Relaxed structures: CuHgF5

In CuHgF5, every Cu atom was replaced by Ag or Au. Each began in the structure of CuHgF5, and the atoms and the lattice relaxed within its symmetry.

CuHgF5 (C2/m), spin-polarized, relaxed in r2SCAN (VASP) (doubtful):
{"group": "C2/m", "cell": {"a": 9.932, "b": 3.857, "c": 6.294, "beta": 129.09}, "sites": [["Cu", "2a", 0, 0, 0], ["F", "2b", 0, 0.5, 0], ["F", "4i", 0.0673, 0, 0.777], ["F", "4i", 0.2319, 0, 0.3193], ["Hg", "2d", 0, 0.5, 0.5]]}

AuHgF5 (C2/m), unstable to distortion according to a learned potential, relaxed in PBEsol (GPAW) (doubtful):
{"group": "C2/m", "cell": {"a": 10.455, "b": 4.215, "c": 6.727, "beta": 127.2}, "sites": [["Au", "2a", 0, 0, 0], ["F", "2b", 0, 0.5, 0], ["F", "4i", 0.0417, 0, 0.3313], ["F", "4i", 0.2334, 0.5, 0.8112], ["Hg", "2d", 0, 0.5, 0.5]]}

AgHgF5 (C2/m), held on the lattice of CuHgF5, relaxed in PBEsol (GPAW):
{"group": "C2/m", "cell": {"a": 9.957, "b": 3.84, "c": 6.414, "beta": 128.64}, "sites": [["Ag", "2a", 0, 0, 0], ["F", "2b", 0, 0.5, 0], ["F", "4i", 0.0848, 0, 0.3943], ["F", "4i", 0.248, 0, 0.1397], ["Hg", "2d", 0, 0.5, 0.5]]}

AgHgF5 (C2/m), held on the lattice of CuHgF5, relaxed in r2SCAN (VASP):
{"group": "C2/m", "cell": {"a": 9.93, "b": 3.857, "c": 6.294, "beta": 129.07}, "sites": [["Ag", "2a", 0, 0, 0], ["F", "2b", 0, 0.5, 0], ["F", "4i", 0.0994, 0, 0.776], ["F", "4i", 0.238, 0, 0.3547], ["Hg", "2d", 0, 0.5, 0.5]]}
